Relaxed structures from a DFT study of one Ar atom on free-standing pristine graphene

They can include metastable forms, forms that only their symmetry keeps from distorting, and reference structures, such as a clean host or a free molecule. Many lattices were held, and may come from another functional. Learned potentials proposed many of the starting structures, and made any amorphous part.

A sheet (1 Ar and 72 C atoms), relaxed in r2SCAN+rVV10:
73
Lattice="14.7365 0 0 -7.3683 12.7622 0 0 0 14" pbc="T T F"
C 1.23 0.709 5.352
C 3.686 0.709 5.362
C 6.142 0.709 5.366
C 8.598 0.709 5.366
C 11.054 0.709 5.362
C 13.51 0.709 5.353
C 0.001 1.418 5.353
C 2.457 1.418 5.358
C 4.914 1.418 5.365
C 7.37 1.418 5.367
C 9.826 1.418 5.365
C 12.282 1.418 5.359
C 0.002 2.836 5.359
C 2.458 2.836 5.362
C 4.914 2.836 5.366
C 7.37 2.836 5.367
C 9.826 2.836 5.366
C 12.282 2.836 5.362
C -1.227 3.545 5.362
C 1.229 3.545 5.362
C 3.686 3.545 5.365
C 6.142 3.545 5.367
C 8.598 3.545 5.367
C 11.054 3.545 5.365
C -1.226 4.963 5.365
C 1.23 4.963 5.365
C 3.686 4.963 5.366
C 6.142 4.963 5.367
C 8.598 4.963 5.366
C 11.054 4.963 5.366
C -2.454 5.672 5.366
C 0.001 5.672 5.366
C 2.458 5.672 5.366
C 4.914 5.672 5.367
C 7.37 5.672 5.366
C 9.826 5.672 5.366
C -2.454 7.09 5.367
C 0.002 7.09 5.367
C 2.458 7.09 5.367
C 4.914 7.09 5.366
C 7.37 7.09 5.365
C 9.826 7.09 5.366
C -3.683 7.8 5.366
C -1.227 7.799 5.367
C 1.23 7.799 5.367
C 3.686 7.8 5.366
C 6.142 7.799 5.365
C 8.598 7.799 5.364
C -3.682 9.217 5.364
C -1.226 9.217 5.367
C 1.23 9.217 5.366
C 3.686 9.217 5.365
C 6.142 9.217 5.362
C 8.598 9.217 5.361
C -4.911 9.927 5.361
C -2.455 9.927 5.365
C 0.001 9.926 5.367
C 2.458 9.927 5.365
C 4.914 9.927 5.362
C 7.37 9.927 5.358
C -4.911 11.344 5.358
C -2.455 11.344 5.365
C 0.002 11.344 5.366
C 2.458 11.344 5.365
C 4.914 11.344 5.359
C 7.37 11.344 5.351
C -6.139 12.053 5.351
C -3.683 12.054 5.362
C -1.227 12.053 5.366
C 1.23 12.053 5.366
C 3.686 12.054 5.362
C 6.142 12.053 5.353
Ar -7.302 12.713 8.649

A sheet (1 Ar and 72 C atoms), relaxed in r2SCAN+rVV10:
73
Lattice="14.7365 0 0 -7.3683 12.7622 0 0 0 14" pbc="T T F"
C 1.22 0.713 5.339
C 3.676 0.713 5.349
C 13.501 0.713 5.345
C -0.008 1.422 5.338
C 2.448 1.422 5.342
C 12.273 1.422 5.349
C -0.008 2.84 5.341
C 2.448 2.84 5.344
C 12.273 2.84 5.35
C -1.236 3.549 5.347
C 1.22 3.549 5.344
C 1.22 4.967 5.35
C 7.36 11.348 5.35
C -6.148 12.058 5.346
C 6.132 12.058 5.349
C 6.132 0.713 5.355
C 8.589 0.713 5.356
C 11.045 0.713 5.353
C 4.904 1.422 5.353
C 7.36 1.422 5.356
C 9.816 1.422 5.355
C 4.904 2.84 5.353
C 7.361 2.84 5.356
C 9.817 2.84 5.355
C 3.676 3.549 5.35
C 6.132 3.549 5.355
C 8.588 3.549 5.356
C 11.045 3.549 5.353
C -1.236 4.967 5.351
C 3.676 4.967 5.353
C 6.132 4.967 5.356
C 8.589 4.967 5.356
C 11.045 4.967 5.355
C -2.464 5.676 5.354
C -0.008 5.676 5.352
C 2.448 5.676 5.353
C 4.904 5.676 5.355
C 7.36 5.676 5.356
C 9.816 5.676 5.356
C -2.464 7.094 5.356
C -0.008 7.094 5.355
C 2.448 7.094 5.355
C 4.904 7.094 5.356
C 7.361 7.094 5.357
C 9.817 7.094 5.356
C -3.692 7.803 5.356
C -1.236 7.803 5.356
C 1.22 7.803 5.356
C 3.676 7.803 5.356
C 6.132 7.803 5.356
C 8.588 7.803 5.356
C -3.692 9.221 5.356
C -1.236 9.221 5.356
C 1.22 9.221 5.357
C 3.676 9.221 5.356
C 6.132 9.221 5.355
C 8.589 9.221 5.355
C -4.92 9.93 5.354
C -2.464 9.93 5.356
C -0.008 9.93 5.357
C 2.448 9.93 5.356
C 4.904 9.931 5.355
C 7.36 9.931 5.354
C -4.92 11.348 5.351
C -2.464 11.348 5.355
C -0.008 11.348 5.357
C 2.448 11.348 5.356
C 4.904 11.348 5.353
C -3.692 12.058 5.352
C -1.236 12.058 5.356
C 1.22 12.058 5.356
C 3.676 12.058 5.354
Ar 1.155 1.946 8.662

A sheet (1 Ar and 72 C atoms), relaxed in r2SCAN+rVV10:
73
Lattice="14.7365 0 0 -7.3683 12.7622 0 0 0 14" pbc="T T F"
Ar 7.407 12.68 5.335
C 6.131 0.711 8.649
C 8.587 0.711 8.65
C 7.359 1.42 8.649
C 4.903 2.838 8.649
C 7.359 2.838 8.649
C 3.675 3.547 8.65
C 6.131 3.547 8.649
C 8.587 3.547 8.649
C 3.675 4.965 8.649
C 6.131 4.965 8.649
C 8.587 4.965 8.649
C 11.043 4.965 8.65
C -2.465 5.674 8.649
C -0.009 5.674 8.65
C 2.447 5.674 8.649
C 4.903 5.674 8.649
C 7.359 5.674 8.649
C 9.815 5.674 8.649
C -2.465 7.092 8.649
C -0.009 7.092 8.649
C 2.447 7.092 8.649
C 9.815 7.092 8.65
C -3.693 7.801 8.649
C -1.237 7.801 8.648
C 1.219 7.801 8.649
C -1.237 9.219 8.648
C 1.219 9.219 8.649
C -2.465 9.928 8.649
C -0.009 9.928 8.649
C -2.465 11.346 8.65
C -0.009 11.346 8.649
C -1.237 12.055 8.649
C 1.219 12.055 8.65
C 1.219 0.711 8.663
C 3.675 0.711 8.653
C 11.043 0.711 8.655
C 13.499 0.711 8.664
C -0.009 1.42 8.662
C 2.447 1.42 8.656
C 4.903 1.42 8.65
C 9.815 1.42 8.652
C 12.271 1.42 8.658
C -0.009 2.838 8.656
C 2.447 2.838 8.653
C 9.815 2.838 8.651
C 12.271 2.838 8.654
C -1.237 3.547 8.653
C 1.219 3.547 8.653
C 11.043 3.547 8.651
C -1.237 4.965 8.65
C 1.219 4.965 8.65
C 4.903 7.092 8.65
C 7.359 7.092 8.651
C 3.675 7.801 8.65
C 6.131 7.801 8.652
C 8.587 7.801 8.651
C -3.693 9.219 8.65
C 3.675 9.219 8.652
C 6.131 9.219 8.655
C 8.587 9.219 8.654
C -4.922 9.928 8.654
C 2.447 9.928 8.651
C 4.903 9.928 8.655
C 7.359 9.928 8.658
C -4.921 11.346 8.657
C 2.447 11.346 8.652
C 4.903 11.346 8.659
C 7.359 11.346 8.665
C -6.15 12.055 8.663
C -3.693 12.055 8.653
C 3.675 12.055 8.655
C 6.131 12.055 8.665
